Relaxed structures from a DFT study of interstitial Cl at the 1/2⟨110⟩ 60° dislocation in Ir (Fm-3m)

They can include metastable forms and reference structures, such as a clean host or a free molecule. Learned potentials proposed many of the starting structures, and made any amorphous part.

The host after the guest has left (Ir630), relaxed in PBEsol with the first 429 atoms held:
630
Lattice="41.2196 0 -0.6772 1.2199 26.5685 0.7014 0 0 8.1259" pbc="T T T"
Ir 24.336 1.26 -0.314
Ir 26.027 3.374 -0.24
Ir 32.51 5.323 -0.163
Ir 27.737 5.492 -0.171
Ir 22.82 5.698 -0.175
Ir 37.247 5.254 -0.142
Ir 34.148 7.5 -0.118
Ir 38.822 7.468 -0.115
Ir 29.502 7.641 -0.119
Ir 24.94 7.872 -0.109
Ir 20.484 8.04 -0.073
Ir 35.735 9.694 -0.085
Ir 40.367 9.702 -0.11
Ir 31.114 9.81 -0.072
Ir 26.536 10.019 -0.053
Ir 16.011 7.983 0.024
Ir 21.998 10.23 -0.01
Ir 28.119 12.183 -0.007
Ir 23.564 12.403 0.025
Ir 17.475 10.246 0.074
Ir 19.005 12.484 0.07
Ir 25.146 14.57 0.064
Ir 15.953 14.682 0.139
Ir 20.551 14.695 0.09
Ir 26.728 16.74 0.107
Ir 22.118 16.889 0.12
Ir 12.946 10.178 0.213
Ir 14.444 12.432 0.158
Ir 11.351 14.57 0.23
Ir 23.715 19.074 0.159
Ir 25.382 21.24 0.206
Ir 11.497 7.925 0.259
Ir 9.859 12.287 0.304
Ir 23.893 25.694 0.313
Ir 8.376 9.992 0.387
Ir 5.27 12.09 0.448
Ir 6.76 14.384 0.36
Ir 2.274 7.549 0.544
Ir 6.922 7.704 0.468
Ir 3.773 9.811 0.503
Ir 3.997 3.19 0.607
Ir 0.762 5.301 0.563
Ir 5.506 5.436 0.586
Ir 7.292 1.122 0.678
Ir 8.803 3.365 0.669
Ir 10.305 5.602 0.677
Ir 12.145 1.304 0.775
Ir 17.028 1.386 0.948
Ir 13.699 3.519 0.879
Ir 21.9 1.357 1.022
Ir 18.641 3.585 1.041
Ir 26.766 1.15 1.052
Ir 28.447 3.265 1.122
Ir 23.597 3.489 1.104
Ir 15.245 5.711 1.092
Ir 34.88 5.274 1.2
Ir 39.614 5.263 1.228
Ir 30.131 5.398 1.186
Ir 25.317 5.599 1.183
Ir 20.22 5.746 1.175
Ir 36.484 7.469 1.239
Ir 41.159 7.496 1.235
Ir 31.819 7.558 1.235
Ir 27.206 7.746 1.238
Ir 18.258 8.008 1.315
Ir 22.705 7.995 1.259
Ir 33.421 9.737 1.276
Ir 38.051 9.682 1.26
Ir 28.818 9.905 1.289
Ir 24.265 10.141 1.319
Ir 30.401 12.073 1.334
Ir 19.733 10.259 1.379
Ir 25.842 12.299 1.363
Ir 21.284 12.469 1.398
Ir 27.432 14.466 1.405
Ir 22.851 14.649 1.43
Ir 6.988 25.452 1.382
Ir 13.752 7.978 1.495
Ir 15.216 10.219 1.49
Ir 16.726 12.467 1.462
Ir 13.652 14.636 1.533
Ir 18.251 14.704 1.465
Ir 24.428 16.827 1.468
Ir 15.171 16.891 1.512
Ir 19.802 16.921 1.481
Ir 12.038 19.034 1.535
Ir 26.037 19 1.513
Ir 16.707 19.131 1.51
Ir 21.382 19.122 1.511
Ir 8.789 21.141 1.481
Ir 13.537 21.285 1.504
Ir 18.272 21.353 1.531
Ir 10.291 23.387 1.456
Ir 15.081 23.522 1.514
Ir 11.82 25.629 1.454
Ir 12.154 12.372 1.579
Ir 9.054 14.484 1.645
Ir 10.546 16.768 1.584
Ir 7.398 18.868 1.626
Ir 23.007 21.306 1.554
Ir 24.653 23.467 1.613
Ir 19.867 23.557 1.579
Ir 16.652 25.742 1.564
Ir 21.483 25.749 1.647
Ir 9.222 7.81 1.74
Ir 10.664 10.097 1.656
Ir 7.565 12.187 1.735
Ir 5.95 16.577 1.71
Ir 26.309 25.604 1.682
Ir 6.079 9.893 1.807
Ir 4.466 14.286 1.794
Ir 1.602 3.119 1.934
Ir 3.131 5.362 1.928
Ir 4.603 7.618 1.871
Ir 1.461 9.747 1.895
Ir 2.972 12.011 1.86
Ir 4.875 1.031 1.997
Ir 6.399 3.274 1.99
Ir 7.892 5.521 1.958
Ir 9.719 1.218 2.072
Ir 11.224 3.461 2.081
Ir 14.583 1.353 2.225
Ir 19.468 1.397 2.347
Ir 16.165 3.555 2.34
Ir 12.782 5.647 2.277
Ir 24.336 1.26 2.395
Ir 21.138 3.581 2.435
Ir 26.027 3.374 2.469
Ir 32.51 5.323 2.546
Ir 27.737 5.492 2.538
Ir 17.706 5.741 2.507
Ir 22.82 5.698 2.534
Ir 37.247 5.254 2.567
Ir 34.148 7.5 2.59
Ir 38.822 7.468 2.594
Ir 29.502 7.641 2.589
Ir 24.94 7.872 2.6
Ir 20.484 8.04 2.636
Ir 35.735 9.694 2.624
Ir 40.367 9.702 2.598
Ir 31.114 9.81 2.636
Ir 16.011 7.983 2.732
Ir 26.536 10.019 2.656
Ir 21.998 10.23 2.698
Ir 28.119 12.183 2.702
Ir 23.564 12.403 2.733
Ir 17.475 10.246 2.783
Ir 19.005 12.484 2.778
Ir 25.146 14.57 2.772
Ir 15.953 14.682 2.848
Ir 20.551 14.695 2.799
Ir 26.728 16.74 2.816
Ir 17.486 16.921 2.847
Ir 22.118 16.889 2.828
Ir 11.166 21.22 2.848
Ir 7.888 23.301 2.78
Ir 12.688 23.464 2.837
Ir 9.407 25.544 2.772
Ir 12.946 10.178 2.922
Ir 14.444 12.432 2.867
Ir 11.351 14.57 2.938
Ir 12.857 16.839 2.896
Ir 9.711 18.96 2.923
Ir 14.371 19.093 2.871
Ir 19.045 19.142 2.863
Ir 23.715 19.074 2.867
Ir 25.382 21.24 2.915
Ir 15.905 21.333 2.87
Ir 20.639 21.343 2.898
Ir 17.475 23.554 2.904
Ir 14.233 25.7 2.857
Ir 11.497 7.925 2.968
Ir 9.859 12.287 3.013
Ir 8.244 16.68 2.993
Ir 22.258 23.529 2.953
Ir 23.893 25.694 3.022
Ir 19.07 25.762 2.969
Ir 8.376 9.992 3.096
Ir 6.76 14.384 3.069
Ir 6.922 7.704 3.177
Ir 3.773 9.811 3.212
Ir 5.27 12.09 3.156
Ir 3.997 3.19 3.316
Ir 0.762 5.301 3.272
Ir 5.506 5.436 3.295
Ir 2.274 7.549 3.253
Ir 7.292 1.122 3.386
Ir 8.803 3.365 3.377
Ir 10.305 5.602 3.386
Ir 12.145 1.304 3.484
Ir 13.699 3.519 3.587
Ir 17.028 1.386 3.657
Ir 21.9 1.357 3.731
Ir 18.641 3.585 3.749
Ir 26.766 1.15 3.761
Ir 28.447 3.265 3.831
Ir 23.597 3.489 3.813
Ir 15.245 5.711 3.801
Ir 34.88 5.274 3.908
Ir 39.614 5.263 3.937
Ir 30.131 5.398 3.894
Ir 25.317 5.599 3.892
Ir 20.22 5.746 3.883
Ir 36.484 7.469 3.947
Ir 41.159 7.496 3.944
Ir 31.819 7.558 3.943
Ir 27.206 7.746 3.947
Ir 18.258 8.008 4.023
Ir 22.705 7.995 3.968
Ir 33.421 9.737 3.985
Ir 38.051 9.682 3.968
Ir 28.818 9.905 3.998
Ir 24.265 10.141 4.028
Ir 30.401 12.073 4.043
Ir 19.733 10.259 4.088
Ir 25.842 12.299 4.071
Ir 21.284 12.469 4.106
Ir 27.432 14.466 4.114
Ir 22.851 14.649 4.139
Ir 6.988 25.452 4.091
Ir 13.752 7.978 4.203
Ir 15.216 10.219 4.199
Ir 16.726 12.467 4.17
Ir 13.652 14.636 4.241
Ir 18.251 14.704 4.174
Ir 24.428 16.827 4.177
Ir 15.171 16.891 4.221
Ir 19.802 16.921 4.19
Ir 12.038 19.034 4.244
Ir 26.037 19 4.222
Ir 16.707 19.132 4.218
Ir 21.382 19.122 4.219
Ir 8.789 21.141 4.19
Ir 13.537 21.285 4.213
Ir 18.272 21.353 4.239
Ir 10.291 23.387 4.164
Ir 15.081 23.522 4.222
Ir 11.82 25.629 4.163
Ir 12.154 12.372 4.288
Ir 10.546 16.768 4.292
Ir 7.398 18.868 4.335
Ir 23.007 21.306 4.263
Ir 24.653 23.467 4.322
Ir 19.867 23.557 4.287
Ir 16.652 25.742 4.273
Ir 9.222 7.81 4.449
Ir 10.664 10.097 4.365
Ir 7.565 12.187 4.444
Ir 9.054 14.484 4.353
Ir 5.95 16.577 4.419
Ir 26.309 25.604 4.39
Ir 21.483 25.749 4.355
Ir 6.079 9.893 4.516
Ir 4.466 14.286 4.503
Ir 1.602 3.119 4.642
Ir 3.131 5.362 4.637
Ir 4.603 7.618 4.579
Ir 1.461 9.747 4.604
Ir 2.972 12.011 4.569
Ir 4.875 1.031 4.705
Ir 6.399 3.274 4.699
Ir 7.892 5.521 4.667
Ir 9.719 1.218 4.78
Ir 11.224 3.461 4.79
Ir 14.583 1.353 4.933
Ir 16.165 3.555 5.048
Ir 12.782 5.647 4.985
Ir 24.336 1.26 5.103
Ir 19.468 1.397 5.056
Ir 21.138 3.581 5.144
Ir 26.027 3.374 5.178
Ir 27.737 5.492 5.246
Ir 17.706 5.741 5.216
Ir 22.82 5.698 5.243
Ir 32.51 5.323 5.254
Ir 37.247 5.254 5.275
Ir 34.148 7.5 5.299
Ir 38.822 7.468 5.302
Ir 29.502 7.641 5.298
Ir 24.94 7.872 5.308
Ir 20.484 8.04 5.344
Ir 35.735 9.694 5.333
Ir 40.367 9.702 5.307
Ir 31.114 9.81 5.345
Ir 16.011 7.983 5.441
Ir 26.536 10.019 5.365
Ir 21.998 10.23 5.407
Ir 28.119 12.183 5.411
Ir 23.564 12.403 5.442
Ir 17.475 10.246 5.492
Ir 19.005 12.484 5.487
Ir 25.146 14.57 5.481
Ir 20.551 14.695 5.508
Ir 26.728 16.74 5.525
Ir 22.118 16.889 5.537
Ir 7.888 23.301 5.489
Ir 12.688 23.464 5.546
Ir 9.407 25.544 5.481
Ir 12.946 10.178 5.63
Ir 14.444 12.432 5.576
Ir 11.351 14.57 5.647
Ir 15.953 14.682 5.556
Ir 12.857 16.839 5.605
Ir 17.486 16.921 5.556
Ir 9.711 18.96 5.631
Ir 14.371 19.093 5.58
Ir 19.045 19.142 5.572
Ir 23.715 19.074 5.576
Ir 11.166 21.22 5.557
Ir 25.382 21.24 5.623
Ir 15.905 21.333 5.579
Ir 20.639 21.343 5.607
Ir 17.475 23.554 5.613
Ir 14.233 25.7 5.565
Ir 11.497 7.925 5.676
Ir 9.859 12.287 5.722
Ir 8.244 16.68 5.702
Ir 22.258 23.529 5.662
Ir 23.893 25.694 5.73
Ir 19.07 25.762 5.678
Ir 8.376 9.992 5.804
Ir 6.76 14.384 5.778
Ir 6.922 7.704 5.885
Ir 3.773 9.811 5.921
Ir 5.27 12.09 5.865
Ir 3.997 3.19 6.024
Ir 0.762 5.301 5.981
Ir 5.506 5.436 6.003
Ir 2.274 7.549 5.961
Ir 7.292 1.122 6.095
Ir 8.803 3.365 6.086
Ir 10.305 5.602 6.094
Ir 12.145 1.304 6.192
Ir 13.699 3.519 6.296
Ir 17.028 1.386 6.366
Ir 21.9 1.357 6.439
Ir 26.766 1.15 6.47
Ir 28.447 3.265 6.539
Ir 23.597 3.489 6.521
Ir 18.641 3.585 6.458
Ir 15.245 5.711 6.509
Ir 34.88 5.274 6.617
Ir 39.614 5.263 6.645
Ir 30.131 5.398 6.603
Ir 25.317 5.599 6.6
Ir 20.22 5.746 6.592
Ir 36.484 7.469 6.656
Ir 41.159 7.496 6.652
Ir 31.819 7.558 6.652
Ir 27.206 7.746 6.655
Ir 18.258 8.008 6.732
Ir 22.705 7.995 6.677
Ir 33.421 9.737 6.694
Ir 38.051 9.682 6.677
Ir 28.818 9.905 6.707
Ir 24.265 10.141 6.737
Ir 19.733 10.259 6.796
Ir 30.401 12.073 6.752
Ir 25.842 12.299 6.78
Ir 21.284 12.469 6.815
Ir 27.432 14.466 6.823
Ir 22.851 14.649 6.848
Ir 6.988 25.452 6.799
Ir 13.752 7.978 6.912
Ir 15.216 10.219 6.908
Ir 16.726 12.467 6.879
Ir 18.251 14.704 6.882
Ir 24.428 16.827 6.886
Ir 15.171 16.891 6.929
Ir 19.802 16.921 6.899
Ir 26.037 19 6.931
Ir 16.707 19.132 6.927
Ir 21.382 19.122 6.928
Ir 8.789 21.141 6.899
Ir 13.537 21.285 6.922
Ir 18.272 21.353 6.948
Ir 10.291 23.387 6.873
Ir 15.081 23.522 6.931
Ir 11.82 25.629 6.871
Ir 12.154 12.372 6.997
Ir 13.652 14.636 6.95
Ir 10.546 16.768 7.001
Ir 7.398 18.868 7.043
Ir 12.038 19.034 6.952
Ir 23.007 21.306 6.971
Ir 24.653 23.467 7.03
Ir 19.867 23.557 6.996
Ir 16.652 25.742 6.982
Ir 10.664 10.097 7.074
Ir 9.054 14.484 7.062
Ir 5.95 16.577 7.128
Ir 26.309 25.604 7.099
Ir 21.483 25.749 7.064
Ir 9.222 7.81 7.158
Ir 6.079 9.893 7.224
Ir 7.565 12.187 7.153
Ir 4.466 14.286 7.211
Ir 3.131 5.362 7.346
Ir 4.603 7.618 7.288
Ir 1.461 9.747 7.313
Ir 2.972 12.011 7.277
Ir 4.875 1.031 7.414
Ir 1.602 3.119 7.351
Ir 6.399 3.274 7.407
Ir 7.892 5.521 7.376
Ir 9.719 1.218 7.489
Ir 11.224 3.461 7.498
Ir 14.583 1.353 7.642
Ir 12.782 5.647 7.694
Ir 19.468 1.397 7.765
Ir 16.165 3.555 7.757
Ir 21.138 3.581 7.852
Ir 17.706 5.741 7.925
Ir 7.888 23.301 8.198
Ir 9.407 25.544 8.19
Ir 12.857 16.839 8.313
Ir 17.486 16.921 8.265
Ir 9.711 18.96 8.34
Ir 14.371 19.093 8.289
Ir 19.045 19.142 8.28
Ir 11.166 21.22 8.266
Ir 15.905 21.333 8.287
Ir 20.639 21.343 8.316
Ir 12.688 23.464 8.254
Ir 17.475 23.554 8.321
Ir 14.233 25.7 8.274
Ir 8.244 16.68 8.411
Ir 22.258 23.529 8.371
Ir 19.07 25.762 8.387
Ir 34.019 0.874 -0.261
Ir 29.189 1.041 -0.292
Ir 38.847 0.855 -0.193
Ir 35.643 3.057 -0.193
Ir 30.854 3.17 -0.223
Ir 40.429 3.068 -0.131
Ir 37.292 11.902 -0.063
Ir 38.825 14.131 -0.052
Ir 40.341 16.377 -0.073
Ir 41.805 18.63 -0.052
Ir 32.693 11.983 -0.032
Ir 34.266 14.157 0.004
Ir 29.71 14.351 0.037
Ir 35.823 16.352 0.03
Ir 31.289 16.511 0.082
Ir 37.31 18.581 0.094
Ir 32.865 18.652 0.141
Ir 28.342 18.903 0.158
Ir 35.209 20.876 0.217
Ir 30.175 21.049 0.211
Ir 40.232 20.882 0.267
Ir 36.827 23.016 0.339
Ir 31.895 23.161 0.285
Ir 27.055 23.379 0.269
Ir 28.731 25.498 0.338
Ir 3.664 16.477 0.446
Ir 38.46 25.214 0.426
Ir 33.592 25.283 0.364
Ir 2.172 14.21 0.517
Ir 41.773 23.073 0.456
Ir 2.462 0.948 0.604
Ir 0.671 11.952 0.554
Ir 36.431 0.846 1.12
Ir 31.608 0.944 1.075
Ir 33.251 3.097 1.144
Ir 38.034 3.048 1.187
Ir 34.992 11.925 1.309
Ir 39.591 11.913 1.266
Ir 36.546 14.123 1.335
Ir 41.104 14.159 1.256
Ir 38.084 16.353 1.34
Ir 2.131 25.274 1.274
Ir 31.987 14.24 1.376
Ir 33.557 16.404 1.415
Ir 39.549 18.618 1.399
Ir 3.98 20.982 1.36
Ir 5.482 23.21 1.393
Ir 29.015 16.633 1.452
Ir 35.089 18.574 1.477
Ir 30.62 18.786 1.507
Ir 32.634 20.941 1.567
Ir 37.766 20.858 1.586
Ir 27.769 21.152 1.564
Ir 29.47 23.274 1.631
Ir 39.312 23.041 1.738
Ir 34.338 23.054 1.657
Ir 36.025 25.219 1.745
Ir 31.158 25.388 1.703
Ir 40.905 25.241 1.841
Ir 0.049 0.885 1.905
Ir 1.386 16.41 1.888
Ir 2.84 18.652 1.853
Ir 34.019 0.874 2.448
Ir 29.189 1.041 2.416
Ir 1.469 20.935 2.406
Ir 38.847 0.854 2.516
Ir 35.643 3.057 2.516
Ir 30.854 3.17 2.485
Ir 40.429 3.068 2.577
Ir 37.292 11.902 2.645
Ir 40.341 16.377 2.636
Ir 32.692 11.983 2.677
Ir 38.825 14.131 2.656
Ir 34.266 14.157 2.712
Ir 29.71 14.351 2.745
Ir 35.823 16.352 2.738
Ir 41.805 18.63 2.657
Ir 3.046 23.108 2.672
Ir 4.557 25.354 2.695
Ir 31.289 16.511 2.791
Ir 37.311 18.58 2.802
Ir 32.865 18.653 2.849
Ir 6.398 21.055 2.812
Ir 28.341 18.903 2.866
Ir 35.21 20.876 2.925
Ir 30.175 21.049 2.919
Ir 40.232 20.881 2.975
Ir 36.826 23.016 3.047
Ir 31.896 23.161 2.994
Ir 27.055 23.379 2.977
Ir 28.731 25.498 3.047
Ir 5.105 18.755 3.078
Ir 38.46 25.214 3.134
Ir 33.592 25.283 3.073
Ir 2.172 14.21 3.226
Ir 3.664 16.476 3.155
Ir 41.772 23.073 3.164
Ir 2.462 0.948 3.313
Ir 0.671 11.952 3.262
Ir 36.431 0.846 3.828
Ir 31.608 0.944 3.783
Ir 38.034 3.048 3.895
Ir 33.251 3.097 3.853
Ir 34.992 11.925 4.018
Ir 39.59 11.913 3.975
Ir 36.546 14.123 4.044
Ir 41.104 14.159 3.964
Ir 38.084 16.353 4.049
Ir 2.13 25.274 3.983
Ir 31.987 14.239 4.084
Ir 33.557 16.404 4.123
Ir 39.548 18.618 4.108
Ir 3.981 20.981 4.069
Ir 5.482 23.21 4.102
Ir 29.015 16.633 4.16
Ir 35.089 18.574 4.186
Ir 30.62 18.786 4.215
Ir 32.633 20.941 4.275
Ir 37.763 20.858 4.294
Ir 27.769 21.152 4.273
Ir 29.469 23.274 4.339
Ir 39.311 23.04 4.446
Ir 34.338 23.054 4.365
Ir 31.158 25.387 4.412
Ir 36.025 25.219 4.454
Ir 40.905 25.24 4.549
Ir 0.048 0.884 4.614
Ir 1.386 16.41 4.597
Ir 2.839 18.652 4.562
Ir 29.189 1.041 5.125
Ir 1.467 20.935 5.114
Ir 34.019 0.874 5.157
Ir 38.847 0.854 5.225
Ir 35.643 3.057 5.224
Ir 30.854 3.17 5.194
Ir 40.429 3.068 5.286
Ir 40.341 16.377 5.345
Ir 37.292 11.902 5.354
Ir 32.692 11.983 5.385
Ir 38.825 14.131 5.365
Ir 34.266 14.157 5.421
Ir 35.823 16.352 5.447
Ir 41.805 18.629 5.365
Ir 3.046 23.108 5.38
Ir 4.557 25.354 5.404
Ir 29.71 14.351 5.454
Ir 31.289 16.511 5.499
Ir 37.311 18.579 5.511
Ir 6.397 21.055 5.521
Ir 32.865 18.653 5.558
Ir 28.341 18.903 5.575
Ir 35.21 20.876 5.635
Ir 30.175 21.049 5.628
Ir 40.233 20.882 5.685
Ir 31.895 23.161 5.702
Ir 27.055 23.379 5.686
Ir 5.105 18.755 5.787
Ir 36.827 23.015 5.756
Ir 38.46 25.214 5.843
Ir 33.592 25.283 5.781
Ir 28.731 25.498 5.755
Ir 2.172 14.211 5.934
Ir 3.664 16.476 5.863
Ir 41.774 23.073 5.874
Ir 2.462 0.948 6.021
Ir 0.671 11.952 5.971
Ir 36.43 0.846 6.537
Ir 31.608 0.944 6.492
Ir 38.034 3.048 6.604
Ir 33.251 3.098 6.561
Ir 34.992 11.925 6.726
Ir 39.591 11.913 6.683
Ir 41.104 14.159 6.673
Ir 2.131 25.274 6.691
Ir 36.546 14.123 6.752
Ir 31.987 14.24 6.793
Ir 33.557 16.404 6.832
Ir 38.084 16.353 6.757
Ir 39.549 18.618 6.817
Ir 3.982 20.981 6.778
Ir 5.482 23.21 6.811
Ir 29.015 16.633 6.869
Ir 35.089 18.574 6.894
Ir 30.62 18.786 6.924
Ir 32.634 20.941 6.984
Ir 37.766 20.858 7.002
Ir 27.769 21.152 6.982
Ir 29.469 23.274 7.048
Ir 34.338 23.054 7.074
Ir 31.158 25.388 7.12
Ir 39.312 23.041 7.154
Ir 36.025 25.219 7.162
Ir 0.049 0.885 7.322
Ir 1.386 16.41 7.306
Ir 2.839 18.652 7.27
Ir 40.905 25.241 7.258
Ir 1.469 20.934 7.822
Ir 3.046 23.109 8.088
Ir 4.557 25.354 8.112
Ir 6.398 21.055 8.23
Ir 5.105 18.756 8.496

The defect in the perfect supercell (ClIr243), relaxed in PBEsol with the first 33 atoms held:
244
Lattice="21.1117 0 1.3543 11.7287 19.9043 1.3543 0 0 8.1259" pbc="T T T"
Ir 5.473 4.423 1.354
Ir 11.729 6.635 1.354
Ir 6.255 2.212 2.709
Ir 3.128 4.423 2.709
Ir 7.819 4.423 2.709
Ir 23.457 6.635 2.709
Ir 15.638 8.846 2.709
Ir 20.33 8.846 2.709
Ir 17.202 11.058 2.709
Ir 5.473 4.423 4.063
Ir 11.729 6.635 4.063
Ir 21.112 6.635 4.063
Ir 17.984 8.846 4.063
Ir 6.255 2.212 5.417
Ir 3.128 4.423 5.417
Ir 7.819 4.423 5.417
Ir 23.457 6.635 5.417
Ir 15.638 8.846 5.417
Ir 20.33 8.846 5.417
Ir 17.202 11.058 5.417
Ir 5.473 4.423 6.772
Ir 11.729 6.635 6.772
Ir 21.112 6.635 6.772
Ir 17.984 8.846 6.772
Ir 6.255 2.212 8.126
Ir 3.128 4.423 8.126
Ir 7.819 4.423 8.126
Ir 23.457 6.635 8.126
Ir 15.638 8.846 8.126
Ir 20.33 8.846 8.126
Ir 17.202 11.058 8.126
Ir 21.112 6.635 9.48
Ir 17.984 8.846 9.48
Ir 2.355 0.004 1.354
Ir 7.035 0.002 1.355
Ir 11.713 0.012 1.355
Ir 16.419 0.046 1.355
Ir 3.913 2.214 1.354
Ir 8.598 2.214 1.355
Ir 13.284 2.232 1.355
Ir 17.993 2.237 1.354
Ir 10.162 4.424 1.354
Ir 14.854 4.436 1.355
Ir 7.038 6.629 1.354
Ir 16.42 6.64 1.355
Ir 8.604 8.833 1.354
Ir 13.295 8.846 1.354
Ir 10.174 11.037 1.354
Ir 14.859 11.056 1.354
Ir 11.744 13.258 1.354
Ir 13.314 15.48 1.353
Ir 0.02 0.014 2.711
Ir 4.696 0.002 2.708
Ir 9.376 0.005 2.709
Ir 14.055 0.054 2.735
Ir 18.806 0.058 2.706
Ir 1.571 2.219 2.709
Ir 10.941 2.217 2.71
Ir 15.634 2.24 2.712
Ir 20.343 2.229 2.712
Ir 12.507 4.431 2.71
Ir 17.202 4.434 2.708
Ir 21.9 4.432 2.708
Ir 4.692 6.63 2.708
Ir 9.385 6.628 2.707
Ir 14.073 6.642 2.707
Ir 18.766 6.638 2.709
Ir 6.255 8.834 2.709
Ir 10.95 8.838 2.71
Ir 25.016 8.835 2.709
Ir 7.823 11.029 2.711
Ir 21.886 11.05 2.709
Ir 26.577 11.032 2.709
Ir 12.516 11.052 2.708
Ir 9.402 13.217 2.732
Ir 28.15 13.223 2.708
Ir 14.082 13.265 2.708
Ir 18.763 13.267 2.709
Ir 23.438 13.253 2.708
Ir 29.931 15.325 2.707
Ir 11.002 15.479 2.732
Ir 15.646 15.48 2.71
Ir 20.319 15.479 2.709
Ir 24.98 15.469 2.709
Cl 28.149 16.587 2.708
Ir 12.537 17.697 2.712
Ir 17.206 17.694 2.708
Ir 21.872 17.694 2.71
Ir 31.317 17.705 2.708
Ir 26.367 17.849 2.71
Ir 2.358 0.003 4.062
Ir 7.035 0.002 4.063
Ir 11.714 0.01 4.07
Ir 16.405 0.06 4.078
Ir 3.913 2.213 4.063
Ir 8.598 2.214 4.064
Ir 13.282 2.233 4.066
Ir 17.991 2.236 4.065
Ir 10.162 4.424 4.064
Ir 14.851 4.441 4.062
Ir 19.552 4.434 4.063
Ir 7.037 6.628 4.063
Ir 16.42 6.641 4.062
Ir 8.607 8.828 4.062
Ir 13.295 8.845 4.063
Ir 22.669 8.837 4.063
Ir 10.176 11.037 4.064
Ir 24.226 11.039 4.066
Ir 14.86 11.056 4.063
Ir 19.544 11.055 4.063
Ir 25.764 13.211 4.062
Ir 11.744 13.259 4.069
Ir 16.423 13.268 4.062
Ir 21.102 13.265 4.063
Ir 13.314 15.477 4.065
Ir 17.984 15.48 4.061
Ir 22.649 15.476 4.066
Ir 14.874 17.693 4.062
Ir 19.541 17.694 4.064
Ir 24.184 17.694 4.088
Ir 27.251 15.318 4.221
Ir 29.043 17.857 4.221
Ir 0.021 0.014 5.416
Ir 4.696 0.002 5.417
Ir 9.372 0.003 5.418
Ir 14.063 0.022 5.419
Ir 18.782 0.024 5.418
Ir 1.572 2.219 5.417
Ir 10.941 2.222 5.418
Ir 15.638 2.24 5.418
Ir 20.338 2.223 5.418
Ir 12.505 4.44 5.417
Ir 17.201 4.437 5.417
Ir 21.897 4.427 5.417
Ir 4.691 6.631 5.417
Ir 9.384 6.629 5.417
Ir 14.074 6.64 5.417
Ir 18.766 6.639 5.417
Ir 6.257 8.832 5.417
Ir 10.953 8.829 5.417
Ir 25.017 8.836 5.417
Ir 7.82 11.029 5.417
Ir 12.516 11.048 5.417
Ir 26.579 11.032 5.419
Ir 21.886 11.051 5.417
Ir 9.395 13.247 5.415
Ir 28.161 13.21 5.432
Ir 14.086 13.266 5.417
Ir 18.761 13.268 5.417
Ir 23.437 13.255 5.419
Ir 10.97 15.477 5.416
Ir 15.655 15.48 5.417
Ir 20.314 15.48 5.418
Ir 24.962 15.475 5.434
Ir 29.728 15.469 5.422
Ir 12.535 17.701 5.417
Ir 17.202 17.694 5.416
Ir 21.872 17.697 5.42
Ir 26.569 17.705 5.425
Ir 31.334 17.7 5.43
Ir 2.355 0.004 6.772
Ir 7.034 0.002 6.772
Ir 11.713 0.01 6.766
Ir 16.408 0.06 6.757
Ir 3.913 2.214 6.772
Ir 8.598 2.213 6.772
Ir 13.281 2.232 6.77
Ir 17.99 2.237 6.77
Ir 10.162 4.424 6.772
Ir 14.851 4.441 6.773
Ir 19.552 4.433 6.772
Ir 7.037 6.628 6.772
Ir 16.42 6.641 6.772
Ir 8.607 8.827 6.773
Ir 13.295 8.846 6.771
Ir 22.672 8.842 6.772
Ir 10.175 11.036 6.769
Ir 24.232 11.046 6.771
Ir 14.859 11.055 6.771
Ir 19.544 11.056 6.772
Ir 25.787 13.245 6.771
Ir 11.743 13.259 6.764
Ir 16.422 13.267 6.772
Ir 21.099 13.266 6.773
Ir 13.314 15.476 6.769
Ir 17.984 15.48 6.773
Ir 22.651 15.473 6.772
Ir 27.361 15.472 6.771
Ir 14.872 17.693 6.771
Ir 19.532 17.693 6.772
Ir 24.216 17.697 6.772
Ir 28.937 17.702 6.771
Ir 0.02 0.016 8.126
Ir 4.695 0.003 8.126
Ir 9.375 0.004 8.126
Ir 14.056 0.052 8.103
Ir 18.805 0.058 8.127
Ir 1.572 2.22 8.126
Ir 10.941 2.217 8.127
Ir 15.635 2.24 8.123
Ir 20.343 2.23 8.123
Ir 12.507 4.431 8.125
Ir 17.202 4.435 8.126
Ir 21.9 4.432 8.126
Ir 4.691 6.631 8.126
Ir 9.385 6.627 8.128
Ir 14.072 6.642 8.127
Ir 18.766 6.639 8.126
Ir 6.256 8.835 8.127
Ir 10.95 8.838 8.125
Ir 25.017 8.836 8.126
Ir 7.824 11.029 8.123
Ir 26.578 11.033 8.124
Ir 12.517 11.052 8.125
Ir 21.886 11.05 8.126
Ir 9.402 13.215 8.099
Ir 28.165 13.209 8.11
Ir 14.081 13.264 8.125
Ir 18.762 13.267 8.127
Ir 23.437 13.255 8.124
Ir 11.002 15.48 8.1
Ir 15.645 15.48 8.125
Ir 20.312 15.481 8.127
Ir 24.963 15.473 8.113
Ir 29.729 15.469 8.118
Ir 12.537 17.697 8.123
Ir 17.203 17.694 8.128
Ir 21.872 17.697 8.124
Ir 26.57 17.704 8.12
Ir 31.336 17.698 8.109
Ir 27.255 15.316 9.321
Ir 29.047 17.856 9.321
Ir 19.553 4.434 9.48
Ir 22.669 8.837 9.481
Ir 24.226 11.04 9.477
Ir 19.544 11.055 9.48
Ir 25.763 13.211 9.483
Ir 16.422 13.268 9.48
Ir 21.102 13.265 9.481
Ir 17.98 15.48 9.482
Ir 22.65 15.476 9.477
Ir 14.867 17.694 9.48
Ir 19.54 17.694 9.479
Ir 24.184 17.694 9.457
